Relaxed structures from a DFT study of SiH(NMe2)3 adsorbed on bare Ir(111)

They can include metastable forms and reference structures, such as a clean host or a free molecule. Learned potentials proposed many of the starting structures, and made any amorphous part.

A slab (C6H19Ir64N3Si), relaxed in r2SCAN+rVV10 with the first 32 atoms held:
93
Lattice="10.8437 0 0 -5.4218 9.3909 0 0 0 28" pbc="T T F"
Ir 0 1.565 5
Ir 2.711 1.565 5
Ir 5.422 1.565 5
Ir 8.133 1.565 5
Ir -1.355 3.913 5
Ir 1.355 3.913 5
Ir 4.066 3.913 5
Ir 6.777 3.913 5
Ir -2.711 6.261 5
Ir 0 6.261 5
Ir 2.711 6.261 5
Ir 5.422 6.261 5
Ir -4.066 8.608 5
Ir -1.355 8.608 5
Ir 1.355 8.608 5
Ir 4.066 8.608 5
Ir 1.355 0.783 7.213
Ir 4.066 0.783 7.213
Ir 6.777 0.783 7.213
Ir 9.488 0.783 7.213
Ir 0 3.13 7.213
Ir 2.711 3.13 7.213
Ir 5.422 3.13 7.213
Ir 8.133 3.13 7.213
Ir -1.355 5.478 7.213
Ir 1.355 5.478 7.213
Ir 4.066 5.478 7.213
Ir 6.777 5.478 7.213
Ir -2.711 7.826 7.213
Ir 0 7.826 7.213
Ir 2.711 7.826 7.213
Ir 5.422 7.826 7.213
Ir -1.348 2.347 9.39
Ir 1.36 2.349 9.39
Ir 4.073 2.344 9.39
Ir 6.784 2.345 9.39
Ir -2.701 4.692 9.39
Ir 0.007 4.702 9.412
Ir 2.714 4.695 9.391
Ir 5.426 4.692 9.39
Ir -4.056 7.039 9.39
Ir -1.342 7.034 9.411
Ir 1.352 7.036 9.411
Ir 4.069 7.039 9.392
Ir -5.416 9.387 9.384
Ir -2.703 9.385 9.392
Ir 0.005 9.384 9.391
Ir 2.714 9.384 9.388
Ir 0.007 1.558 11.562
Ir 2.712 1.566 11.563
Ir 5.429 1.567 11.566
Ir 8.136 1.559 11.564
Ir -1.367 3.898 11.558
Ir 1.373 3.892 11.562
Ir 4.073 3.906 11.567
Ir 6.777 3.909 11.566
Ir -2.728 6.255 11.563
Ir 2.737 6.253 11.56
Ir 5.43 6.259 11.562
Ir -4.068 8.606 11.562
Ir -1.355 8.628 11.561
Ir 1.367 8.624 11.561
Ir 4.073 8.611 11.562
Ir 0.005 6.257 11.663
H -0.003 6.257 13.348
H 3.185 5.902 14.039
H -1.269 9.188 14.041
H -1.91 3.668 14.063
H -0.176 3.563 14.4
H 2.42 7.454 14.41
H -2.236 7.75 14.403
C 2.714 6.497 14.843
C -1.555 8.481 14.841
C -1.144 3.784 14.851
Si 0.005 6.253 15
H 6.389 0.063 15.188
H 2.296 3.822 15.164
H 7.596 5.485 15.184
N -1.175 5.119 15.42
N 1.578 5.8 15.416
N -0.388 7.842 15.42
H -1.349 3.032 15.622
H 3.479 6.68 15.607
H -2.1 9.051 15.604
C 1.932 4.495 15.952
C -2.477 5.467 15.966
C 0.563 8.796 15.969
H 1.073 4.038 16.442
H -2.439 6.441 16.452
H 1.385 8.277 16.459
H 5.481 0.032 16.712
H 2.73 4.612 16.693
H 8.075 4.72 16.712

A slab (C6H19Ir64N3Si), relaxed in r2SCAN+rVV10 with the first 32 atoms held:
93
Lattice="10.8437 0 0 -5.4218 9.3909 0 0 0 28" pbc="T T F"
Ir 0 1.565 5
Ir 2.711 1.565 5
Ir 5.422 1.565 5
Ir 8.133 1.565 5
Ir -1.355 3.913 5
Ir 1.355 3.913 5
Ir 4.066 3.913 5
Ir 6.777 3.913 5
Ir -2.711 6.261 5
Ir 0 6.261 5
Ir 2.711 6.261 5
Ir 5.422 6.261 5
Ir -4.066 8.608 5
Ir -1.355 8.608 5
Ir 1.355 8.608 5
Ir 4.066 8.608 5
Ir 1.355 0.783 7.213
Ir 4.066 0.783 7.213
Ir 6.777 0.783 7.213
Ir 9.488 0.783 7.213
Ir 0 3.13 7.213
Ir 2.711 3.13 7.213
Ir 5.422 3.13 7.213
Ir 8.133 3.13 7.213
Ir -1.355 5.478 7.213
Ir 1.355 5.478 7.213
Ir 4.066 5.478 7.213
Ir 6.777 5.478 7.213
Ir -2.711 7.826 7.213
Ir 0 7.826 7.213
Ir 2.711 7.826 7.213
Ir 5.422 7.826 7.213
Ir -1.35 2.341 9.392
Ir 1.359 2.34 9.388
Ir 4.072 2.344 9.387
Ir 6.785 2.342 9.393
Ir -2.705 4.691 9.389
Ir 0.007 4.693 9.389
Ir 2.718 4.694 9.39
Ir 5.426 4.697 9.389
Ir -4.064 7.043 9.392
Ir -1.352 7.04 9.389
Ir 1.365 7.04 9.391
Ir 4.073 7.05 9.411
Ir -2.709 9.386 9.392
Ir 0.01 9.387 9.39
Ir 2.724 9.382 9.411
Ir 5.419 9.384 9.41
Ir 0.013 1.579 11.561
Ir 2.717 1.568 11.565
Ir 5.419 1.562 11.564
Ir 8.129 1.582 11.561
Ir -1.349 3.916 11.564
Ir 1.357 3.907 11.563
Ir 4.074 3.905 11.564
Ir 6.78 3.915 11.562
Ir 2.705 6.244 11.557
Ir 5.437 6.239 11.563
Ir -2.703 6.254 11.565
Ir -0.001 6.256 11.564
Ir -4.042 8.605 11.561
Ir -1.347 8.605 11.562
Ir 1.338 8.604 11.563
Ir 4.071 8.604 11.663
H 4.06 8.604 13.348
H 7.576 1.784 14.04
H 2.781 5.637 14.066
H -3.598 8.964 14.062
H 9.303 1.898 14.41
H 1.819 7.086 14.395
H 6.48 7.408 14.413
C 8.327 1.672 14.843
C 2.496 6.361 14.85
C -4.076 8.363 14.856
Si 4.055 8.595 15
H 0.922 1.641 15.198
H 5.023 5.396 15.194
H 0.802 9.356 15.163
N 8.294 0.338 15.413
N 3.665 7.006 15.418
N -5.218 9.052 15.425
H 8.104 2.424 15.609
H 1.946 5.81 15.623
H -3.319 8.173 15.627
C 0.549 0.962 15.977
C 4.617 6.056 15.973
C 1.567 9.379 15.951
H 1.603 8.407 16.441
H -0.316 1.414 16.459
H 5.437 6.579 16.461
H 6.689 0.737 16.692
H 1.339 0.84 16.726
H 4.114 5.431 16.718

A slab (C6H19Ir64N3Si), relaxed in r2SCAN+rVV10 with the first 32 atoms held:
93
Lattice="10.8437 0 0 -5.4218 9.3909 0 0 0 28" pbc="T T F"
Ir 0 1.565 5
Ir 2.711 1.565 5
Ir 5.422 1.565 5
Ir 8.133 1.565 5
Ir -1.355 3.913 5
Ir 1.355 3.913 5
Ir 4.066 3.913 5
Ir 6.777 3.913 5
Ir -2.711 6.261 5
Ir 0 6.261 5
Ir 2.711 6.261 5
Ir 5.422 6.261 5
Ir -4.066 8.608 5
Ir -1.355 8.608 5
Ir 1.355 8.608 5
Ir 4.066 8.608 5
Ir 1.355 0.783 7.213
Ir 4.066 0.783 7.213
Ir 6.777 0.783 7.213
Ir 9.488 0.783 7.213
Ir 0 3.13 7.213
Ir 2.711 3.13 7.213
Ir 5.422 3.13 7.213
Ir 8.133 3.13 7.213
Ir -1.355 5.478 7.213
Ir 1.355 5.478 7.213
Ir 4.066 5.478 7.213
Ir 6.777 5.478 7.213
Ir -2.711 7.826 7.213
Ir 0 7.826 7.213
Ir 2.711 7.826 7.213
Ir 5.422 7.826 7.213
Ir -1.349 2.344 9.373
Ir 6.782 2.342 9.38
Ir 1.368 2.355 9.376
Ir 4.07 2.353 9.383
Ir -2.704 4.695 9.382
Ir 0.012 4.706 9.401
Ir 2.716 4.708 9.399
Ir 5.419 4.695 9.386
Ir -1.324 7.034 9.418
Ir 4.054 7.031 9.397
Ir 6.775 7.035 9.389
Ir -2.698 9.384 9.379
Ir 0.022 9.375 9.416
Ir 2.709 9.379 9.4
Ir 5.421 9.377 9.378
Ir 1.363 7.04 9.458
Ir 5.412 1.603 11.546
Ir 8.144 1.593 11.542
Ir -1.371 3.896 11.544
Ir 1.345 3.861 11.536
Ir 4.106 8.619 11.542
Ir 0.004 1.559 11.551
Ir 2.706 1.552 11.555
Ir 4.085 3.892 11.601
Ir 6.786 3.912 11.562
Ir -2.733 6.254 11.552
Ir 5.448 6.271 11.557
Ir -4.062 8.615 11.559
Ir -1.386 8.627 11.554
Ir -0.049 6.231 11.686
Ir 1.358 8.678 11.678
Ir 2.711 6.279 11.781
H 3.36 5.029 12.785
Si 1.731 6.894 13.778
N 0.082 6.1 13.906
N 1.487 8.708 13.873
H 1.145 4.247 14.024
H 3.619 8.808 14.03
H 8.199 0.974 14.124
H -0.622 4.12 14.133
H -1.44 7.573 14.116
H -0.576 9.188 14.07
H 4.443 6.093 14.333
H 5.958 1.102 14.419
C 0.245 4.72 14.427
H -1.946 5.92 14.385
C 2.727 9.31 14.419
C 5.798 0.026 14.537
C -1.133 6.632 14.556
N 2.572 6.459 15.22
C 3.987 6.161 15.32
H 0.322 4.748 15.519
H 2.719 9.232 15.512
H -0.983 6.745 15.636
H 0.351 9.173 15.606
H 4.152 5.208 15.84
H 4.514 6.947 15.881
H 0.92 6.937 16.434
C 1.972 6.663 16.521
H 2.031 5.753 17.133
H 2.479 7.464 17.081

A slab (C6H19Ir64N3Si), relaxed in r2SCAN+rVV10 with the first 32 atoms held:
93
Lattice="10.8437 0 0 -5.4218 9.3909 0 0 0 28" pbc="T T F"
Ir 0 1.565 5
Ir 2.711 1.565 5
Ir 5.422 1.565 5
Ir 8.133 1.565 5
Ir -1.355 3.913 5
Ir 1.355 3.913 5
Ir 4.066 3.913 5
Ir 6.777 3.913 5
Ir -2.711 6.261 5
Ir 0 6.261 5
Ir 2.711 6.261 5
Ir 5.422 6.261 5
Ir -4.066 8.608 5
Ir -1.355 8.608 5
Ir 1.355 8.608 5
Ir 4.066 8.608 5
Ir 1.355 0.783 7.213
Ir 4.066 0.783 7.213
Ir 6.777 0.783 7.213
Ir 9.488 0.783 7.213
Ir 0 3.13 7.213
Ir 2.711 3.13 7.213
Ir 5.422 3.13 7.213
Ir 8.133 3.13 7.213
Ir -1.355 5.478 7.213
Ir 1.355 5.478 7.213
Ir 4.066 5.478 7.213
Ir 6.777 5.478 7.213
Ir -2.711 7.826 7.213
Ir 0 7.826 7.213
Ir 2.711 7.826 7.213
Ir 5.422 7.826 7.213
Ir -1.346 2.344 9.38
Ir 6.783 2.345 9.374
Ir 1.364 2.353 9.383
Ir 4.071 2.354 9.379
Ir -2.705 4.695 9.381
Ir 0.016 4.696 9.393
Ir 2.721 4.707 9.399
Ir 5.422 4.707 9.4
Ir -1.344 7.036 9.386
Ir 1.377 7.035 9.399
Ir 6.758 7.032 9.418
Ir -2.709 9.384 9.378
Ir 0.016 9.379 9.379
Ir 2.727 9.376 9.402
Ir 5.411 9.374 9.415
Ir 4.067 7.038 9.456
Ir 0.015 1.591 11.548
Ir 5.422 1.562 11.549
Ir 8.132 1.594 11.543
Ir 4.076 3.869 11.541
Ir 6.802 3.892 11.543
Ir -2.681 6.255 11.549
Ir -4.034 8.625 11.549
Ir 1.32 8.633 11.544
Ir 2.719 1.557 11.557
Ir -1.359 3.904 11.561
Ir 1.362 3.875 11.582
Ir -0.032 6.276 11.579
Ir -1.357 8.616 11.557
Ir 5.482 6.224 11.688
Ir 4.069 8.675 11.679
Ir 2.742 6.274 11.757
H 1.384 5.463 12.597
Si 3.71 6.834 13.779
N 5.378 6.079 13.902
N 3.92 8.66 13.868
H 4.349 4.209 14.024
H 1.785 8.713 14.013
H 8.016 0.895 14.134
H 6.121 4.112 14.115
H -3.977 7.586 14.11
H -4.873 9.182 14.085
H -3.427 5.942 14.346
H -0.594 1.07 14.435
C 5.246 4.696 14.42
H 1.008 5.986 14.437
C 2.664 9.229 14.414
C 6.59 6.632 14.54
C 5.011 9.387 14.547
N 2.908 6.391 15.243
C 1.506 6.066 15.4
H 5.18 4.719 15.513
H 2.664 9.132 15.505
H 6.456 6.725 15.624
H 5.033 9.136 15.614
H 1.381 5.113 15.93
H 0.986 6.844 15.981
H 4.59 6.896 16.408
C 3.546 6.608 16.526
H 3.516 5.699 17.142
H 3.043 7.403 17.098

A slab (C6H19Ir64N3Si), relaxed in r2SCAN+rVV10 with the first 32 atoms held:
93
Lattice="10.8437 0 0 -5.4218 9.3909 0 0 0 28" pbc="T T F"
Ir 0 1.565 5
Ir 2.711 1.565 5
Ir 5.422 1.565 5
Ir 8.133 1.565 5
Ir -1.355 3.913 5
Ir 1.355 3.913 5
Ir 4.066 3.913 5
Ir 6.777 3.913 5
Ir -2.711 6.261 5
Ir 0 6.261 5
Ir 2.711 6.261 5
Ir 5.422 6.261 5
Ir -4.066 8.608 5
Ir -1.355 8.608 5
Ir 1.355 8.608 5
Ir 4.066 8.608 5
Ir 1.355 0.783 7.213
Ir 4.066 0.783 7.213
Ir 6.777 0.783 7.213
Ir 9.488 0.783 7.213
Ir 0 3.13 7.213
Ir 2.711 3.13 7.213
Ir 5.422 3.13 7.213
Ir 8.133 3.13 7.213
Ir -1.355 5.478 7.213
Ir 1.355 5.478 7.213
Ir 4.066 5.478 7.213
Ir 6.777 5.478 7.213
Ir -2.711 7.826 7.213
Ir 0 7.826 7.213
Ir 2.711 7.826 7.213
Ir 5.422 7.826 7.213
Ir 0.005 0 9.374
Ir 4.076 2.338 9.381
Ir 6.782 2.341 9.379
Ir -1.344 2.353 9.378
Ir 1.362 2.352 9.387
Ir -2.696 4.694 9.385
Ir 0.005 4.704 9.4
Ir 2.709 4.698 9.382
Ir 5.428 4.69 9.38
Ir -4.052 7.037 9.382
Ir -1.338 7.042 9.418
Ir 1.341 7.04 9.427
Ir 4.058 7.041 9.382
Ir -2.684 9.377 9.412
Ir 0.006 9.368 9.445
Ir 2.699 9.381 9.409
Ir 8.15 1.597 11.544
Ir -2.769 6.251 11.539
Ir 5.419 6.257 11.549
Ir -4.091 8.617 11.545
Ir 4.098 8.62 11.543
Ir 0.004 1.566 11.558
Ir 2.704 1.585 11.551
Ir 5.427 1.598 11.551
Ir -1.362 3.891 11.589
Ir 1.386 3.897 11.557
Ir 4.076 3.912 11.558
Ir 6.768 3.907 11.56
Ir 2.748 6.23 11.552
Ir -1.414 8.635 11.693
Ir 1.43 8.634 11.679
Ir 0.02 6.272 11.766
H -0.83 5.153 12.771
Si 0.055 7.41 13.775
N -1.452 8.452 13.904
N 1.513 8.518 13.871
H -2.542 6.614 14.029
H 2.653 6.712 14.019
H 4.507 1.109 14.119
H 6.33 1.156 14.087
H -3.519 8.09 14.143
H 3.589 8.213 14.126
H 0.634 4.637 14.309
H 2.819 0.739 14.389
H 8.019 0.835 14.414
C -2.569 7.631 14.432
C 2.648 7.733 14.415
C 7.006 0.44 14.543
C 3.838 0.379 14.559
N 0.088 6.456 15.211
C 0.501 5.069 15.3
H -2.499 7.577 15.524
H 2.571 7.692 15.507
H 4.011 0.299 15.638
H 6.794 0.334 15.613
H -0.249 4.472 15.836
H 1.455 4.977 15.841
H -0.278 8.129 16.438
C -0.016 7.072 16.517
H -0.788 6.582 17.126
H 0.93 7.005 17.075

The free adsorbate (C6H19N3Si), relaxed in r2SCAN+rVV10:
29
C6H19N3Si
Si -0.001 0 -0.753
H -0.004 0.001 -2.242
C -1.387 2.377 -0.764
N -0.29 1.605 -0.223
C 0.316 2.191 0.949
H -2.227 2.458 -0.058
H -1.763 1.911 -1.677
H -1.065 3.396 -1.013
H 1.144 1.571 1.293
H -0.399 2.296 1.78
H 0.708 3.193 0.73
C 2.749 0.011 -0.772
N 1.534 -0.551 -0.227
C 1.742 -1.367 0.946
H 2.532 0.569 -1.685
H 3.471 -0.777 -1.022
H 3.242 0.7 -0.069
H 2.414 -2.208 0.726
H 0.792 -1.774 1.293
H 2.192 -0.799 1.775
C -1.367 -2.387 -0.768
N -1.245 -1.053 -0.223
C -2.053 -0.825 0.952
H -0.778 -2.478 -1.683
H -2.411 -2.618 -1.014
H -1.015 -3.158 -0.065
H -1.783 -1.499 1.78
H -1.929 0.201 1.299
H -3.117 -0.986 0.736

A slab (C6H19Ir64N3Si), relaxed in rev-vdW-DF2 with the first 32 atoms held:
93
Lattice="10.9141 0 0 -5.4571 9.4519 0 0 0 28.182" pbc="T T F"
Ir 0 1.575 5.033
Ir 2.729 1.575 5.033
Ir 5.457 1.575 5.033
Ir 8.186 1.575 5.033
Ir -1.364 3.938 5.033
Ir 1.364 3.938 5.033
Ir 4.092 3.938 5.033
Ir 6.821 3.938 5.033
Ir -2.729 6.302 5.033
Ir 0 6.302 5.033
Ir 2.729 6.302 5.033
Ir 5.457 6.302 5.033
Ir -4.092 8.664 5.033
Ir -1.364 8.664 5.033
Ir 1.364 8.664 5.033
Ir 4.092 8.664 5.033
Ir 1.364 0.788 7.26
Ir 4.092 0.788 7.26
Ir 6.821 0.788 7.26
Ir 9.55 0.788 7.26
Ir 0 3.15 7.26
Ir 2.729 3.15 7.26
Ir 5.457 3.15 7.26
Ir 8.186 3.15 7.26
Ir -1.364 5.514 7.26
Ir 1.364 5.514 7.26
Ir 4.092 5.514 7.26
Ir 6.821 5.514 7.26
Ir -2.729 7.877 7.26
Ir 0 7.877 7.26
Ir 2.729 7.877 7.26
Ir 5.457 7.877 7.26
Ir -5.452 9.449 9.445
Ir 2.731 9.446 9.449
Ir -1.358 2.363 9.451
Ir 1.368 2.365 9.451
Ir 4.099 2.36 9.452
Ir 6.827 2.361 9.452
Ir -2.72 4.723 9.451
Ir 0.006 4.734 9.473
Ir 2.731 4.726 9.452
Ir 5.461 4.723 9.452
Ir -4.084 7.085 9.451
Ir -1.351 7.08 9.472
Ir 1.36 7.082 9.472
Ir 4.095 7.085 9.452
Ir -2.721 9.447 9.453
Ir 0.004 9.446 9.452
Ir 0.006 1.569 11.637
Ir 2.729 1.577 11.638
Ir 5.463 1.578 11.642
Ir 8.188 1.57 11.639
Ir -1.378 3.925 11.633
Ir 1.38 3.919 11.638
Ir 4.098 3.933 11.643
Ir 6.82 3.935 11.642
Ir -2.746 6.296 11.639
Ir 2.754 6.293 11.635
Ir 5.464 6.301 11.638
Ir -4.096 8.663 11.637
Ir -1.365 8.685 11.636
Ir 1.374 8.681 11.636
Ir 4.098 8.668 11.637
Ir 0.004 6.298 11.739
H -0.004 6.303 13.457
H 3.185 6.144 14.134
H -1.452 9.143 14.141
H -1.748 3.608 14.166
H -0.006 3.584 14.535
H -2.351 7.658 14.537
H 2.351 7.664 14.54
C -0.998 3.754 14.976
C 2.701 6.712 14.962
C -1.703 8.436 14.964
Si 0 6.3 15.128
H 6.213 0.121 15.374
H 2.456 4.011 15.363
H 7.702 5.316 15.387
N -1.102 5.08 15.565
N 1.611 5.957 15.56
N -0.506 7.867 15.562
H -1.179 2.976 15.741
H 3.481 6.927 15.716
H -2.282 9 15.719
C 2.041 4.688 16.134
C 0.377 8.872 16.142
C -2.411 5.344 16.151
H 1.202 4.189 16.635
H -2.421 6.324 16.645
H 1.229 8.393 16.642
H 5.277 0.007 16.892
H -2.637 4.572 16.907
H 2.831 4.874 16.882

A slab (C6H19Ir64N3Si), relaxed in vdW-DF2 with the first 32 atoms held:
93
Lattice="11.2731 0 0 -5.6365 9.7628 0 0 0 29.1088" pbc="T T F"
Ir 0 1.627 5.198
Ir 2.818 1.627 5.198
Ir 5.637 1.627 5.198
Ir 8.455 1.627 5.198
Ir -1.409 4.068 5.198
Ir 1.409 4.068 5.198
Ir 4.227 4.068 5.198
Ir 7.045 4.068 5.198
Ir -2.818 6.509 5.198
Ir 0 6.509 5.198
Ir 2.818 6.509 5.198
Ir 5.637 6.509 5.198
Ir -4.227 8.949 5.198
Ir -1.409 8.949 5.198
Ir 1.409 8.949 5.198
Ir 4.227 8.949 5.198
Ir 1.409 0.814 7.499
Ir 4.227 0.814 7.499
Ir 7.045 0.814 7.499
Ir 9.864 0.814 7.499
Ir 0 3.254 7.499
Ir 2.818 3.254 7.499
Ir 5.637 3.254 7.499
Ir 8.455 3.254 7.499
Ir -1.409 5.695 7.499
Ir 1.409 5.695 7.499
Ir 4.227 5.695 7.499
Ir 7.045 5.695 7.499
Ir -2.818 8.136 7.499
Ir 0 8.136 7.499
Ir 2.818 8.136 7.499
Ir 5.637 8.136 7.499
Ir -1.405 2.443 9.756
Ir 1.41 2.445 9.757
Ir 4.231 2.44 9.758
Ir 7.048 2.441 9.758
Ir -2.811 4.881 9.755
Ir 0.004 4.896 9.785
Ir 2.816 4.884 9.756
Ir 5.638 4.879 9.758
Ir -4.22 7.32 9.758
Ir -1.396 7.313 9.783
Ir 1.398 7.315 9.784
Ir 4.226 7.32 9.756
Ir -5.634 9.761 9.75
Ir -2.814 9.759 9.758
Ir 0.002 9.757 9.756
Ir 2.818 9.757 9.755
Ir 0.004 1.622 12.018
Ir 2.817 1.629 12.02
Ir 5.641 1.63 12.024
Ir 8.457 1.623 12.022
Ir 1.427 4.047 12.019
Ir -1.428 4.054 12.008
Ir 4.23 4.064 12.025
Ir 7.044 4.066 12.024
Ir -2.841 6.502 12.02
Ir 2.846 6.5 12.009
Ir 5.641 6.509 12.02
Ir -4.233 8.95 12.018
Ir -1.411 8.974 12.01
Ir 1.416 8.971 12.017
Ir 4.231 8.953 12.018
Ir 0.006 6.506 12.165
H 0.006 6.511 13.957
H -1.655 3.632 14.818
H 3.349 6.518 14.804
H -1.635 9.388 14.809
H 0.095 3.752 15.036
H -2.405 7.815 15.046
H 2.364 7.966 15.044
C -0.864 3.866 15.543
C 2.749 7.074 15.537
C -1.824 8.592 15.543
Si 0.021 6.508 15.619
H 6.243 0.078 15.995
H 2.623 4.34 15.963
H 8.118 5.346 16.016
N -1.02 5.229 16.087
N 1.653 6.243 16.073
N -0.563 8.051 16.084
H -0.916 3.129 16.355
H 3.415 7.388 16.352
H -2.431 9.014 16.354
C 2.145 5 16.699
C -2.33 5.428 16.737
C 0.267 9.091 16.724
H 1.328 4.466 17.179
H -2.373 6.404 17.217
H 1.135 8.644 17.204
H -2.475 4.659 17.504
H 2.889 5.251 17.464
H -0.324 9.606 17.489

A slab (C6H19Ir64N3Si), relaxed in rev-vdW-DF2 with the first 32 atoms held:
93
Lattice="10.9141 0 0 -5.4571 9.4519 0 0 0 28.182" pbc="T T F"
Ir 0 1.575 5.033
Ir 2.729 1.575 5.033
Ir 5.457 1.575 5.033
Ir 8.186 1.575 5.033
Ir -1.364 3.938 5.033
Ir 1.364 3.938 5.033
Ir 4.092 3.938 5.033
Ir 6.821 3.938 5.033
Ir -2.729 6.302 5.033
Ir 0 6.302 5.033
Ir 2.729 6.302 5.033
Ir 5.457 6.302 5.033
Ir -4.092 8.664 5.033
Ir -1.364 8.664 5.033
Ir 1.364 8.664 5.033
Ir 4.092 8.664 5.033
Ir 1.364 0.788 7.26
Ir 4.092 0.788 7.26
Ir 6.821 0.788 7.26
Ir 9.55 0.788 7.26
Ir 0 3.15 7.26
Ir 2.729 3.15 7.26
Ir 5.457 3.15 7.26
Ir 8.186 3.15 7.26
Ir -1.364 5.514 7.26
Ir 1.364 5.514 7.26
Ir 4.092 5.514 7.26
Ir 6.821 5.514 7.26
Ir -2.729 7.877 7.26
Ir 0 7.877 7.26
Ir 2.729 7.877 7.26
Ir 5.457 7.877 7.26
Ir -1.356 2.36 9.441
Ir 1.371 2.369 9.446
Ir 4.097 2.369 9.44
Ir 6.826 2.361 9.436
Ir -2.723 4.726 9.441
Ir -1.355 7.084 9.444
Ir -2.728 9.446 9.439
Ir 0.014 9.441 9.44
Ir 0.014 4.728 9.454
Ir 2.737 4.738 9.461
Ir 5.457 4.738 9.461
Ir 1.385 7.08 9.462
Ir 4.095 7.083 9.517
Ir 6.803 7.078 9.477
Ir 2.743 9.437 9.463
Ir 5.443 9.434 9.479
Ir 0.013 1.599 11.624
Ir 2.735 1.569 11.634
Ir 5.456 1.573 11.624
Ir 8.184 1.603 11.618
Ir -1.368 3.929 11.637
Ir 4.102 3.895 11.617
Ir 6.847 3.915 11.617
Ir -2.696 6.295 11.623
Ir -4.063 8.681 11.626
Ir -1.368 8.673 11.632
Ir 1.328 8.688 11.618
Ir 1.367 3.902 11.654
Ir -0.036 6.319 11.656
Ir 2.765 6.312 11.83
Ir 5.526 6.264 11.756
Ir 4.089 8.727 11.757
H 1.362 5.561 12.679
Si 3.731 6.86 13.874
N 5.436 6.138 13.966
N 3.902 8.7 13.988
H 4.428 4.243 14.098
H 1.756 8.721 14.098
H 8.005 0.87 14.201
H 6.207 4.175 14.226
H -4.015 7.68 14.182
H -4.957 9.248 14.207
H 10.249 1.095 14.454
C 5.314 4.757 14.509
H 1.556 5.024 14.524
H -3.449 6.046 14.521
C 2.626 9.265 14.505
C 10.439 0.025 14.639
C 6.612 6.733 14.643
N 2.949 6.381 15.35
C 1.892 5.397 15.498
H 5.228 4.8 15.609
H 2.608 9.192 15.606
H 6.411 6.868 15.721
H 4.991 9.303 15.73
H 1.017 5.829 16.02
H 2.243 4.528 16.09
H 4.294 7.522 16.525
C 3.469 6.806 16.638
H 3.85 5.945 17.225
H 2.682 7.292 17.248

A slab (C6H19Ir64N3Si), relaxed in vdW-DF2 with the first 32 atoms held:
93
Lattice="11.2731 0 0 -5.6365 9.7628 0 0 0 29.1088" pbc="T T F"
Ir 0 1.627 5.198
Ir 2.818 1.627 5.198
Ir 5.637 1.627 5.198
Ir 8.455 1.627 5.198
Ir -1.409 4.068 5.198
Ir 1.409 4.068 5.198
Ir 4.227 4.068 5.198
Ir 7.045 4.068 5.198
Ir -2.818 6.509 5.198
Ir 0 6.509 5.198
Ir 2.818 6.509 5.198
Ir 5.637 6.509 5.198
Ir -4.227 8.949 5.198
Ir -1.409 8.949 5.198
Ir 1.409 8.949 5.198
Ir 4.227 8.949 5.198
Ir 1.409 0.814 7.499
Ir 4.227 0.814 7.499
Ir 7.045 0.814 7.499
Ir 9.864 0.814 7.499
Ir 0 3.254 7.499
Ir 2.818 3.254 7.499
Ir 5.637 3.254 7.499
Ir 8.455 3.254 7.499
Ir -1.409 5.695 7.499
Ir 1.409 5.695 7.499
Ir 4.227 5.695 7.499
Ir 7.045 5.695 7.499
Ir -2.818 8.136 7.499
Ir 0 8.136 7.499
Ir 2.818 8.136 7.499
Ir 5.637 8.136 7.499
Ir -1.401 2.438 9.744
Ir 7.047 2.44 9.739
Ir 1.415 2.452 9.749
Ir 4.228 2.451 9.741
Ir -2.815 4.883 9.743
Ir -1.4 7.316 9.749
Ir -2.824 9.756 9.741
Ir 0.012 9.75 9.74
Ir 0.017 4.888 9.761
Ir 2.825 4.904 9.77
Ir 5.63 4.898 9.769
Ir 1.433 7.311 9.77
Ir 4.223 7.316 9.835
Ir 7.014 7.308 9.797
Ir 2.83 9.744 9.771
Ir 5.612 9.739 9.796
Ir 2.824 1.621 12.012
Ir 5.633 1.625 12.001
Ir 0.018 1.661 12.002
Ir 8.45 1.662 11.991
Ir 1.417 4.023 12.038
Ir 4.234 4.019 11.987
Ir 7.073 4.041 11.992
Ir -1.416 4.057 12.016
Ir -2.778 6.501 12.002
Ir -0.044 6.538 12.043
Ir -4.194 8.971 12.003
Ir -1.415 8.961 12.011
Ir 1.363 8.978 11.989
Ir 5.714 6.461 12.158
Ir 4.218 9.027 12.15
Ir 2.885 6.534 12.305
H 1.42 5.743 13.033
Si 3.817 7.08 14.406
N 5.54 6.337 14.487
N 4.005 8.942 14.498
H 4.561 4.417 14.626
H 1.852 9.029 14.628
H 8.312 0.831 14.74
H -4.253 7.877 14.719
H -5.2 9.479 14.723
H 6.326 4.37 14.757
H 10.567 1.006 15.036
C 5.432 4.931 15.033
H 1.46 5.452 15.043
C 2.725 9.543 15.03
H 7.574 6.254 15.074
C 6.731 6.941 15.178
C 5.115 9.701 15.171
N 3.019 6.611 15.89
C 1.857 5.719 16.017
H 5.346 4.969 16.124
H 2.71 9.465 16.122
H 6.525 7.088 16.244
H 5.14 9.483 16.245
H 2.13 4.791 16.542
H 1.057 6.207 16.592
H 4.436 7.62 17.117
C 3.562 6.975 17.208
H 3.863 6.082 17.777
H 2.812 7.509 17.809
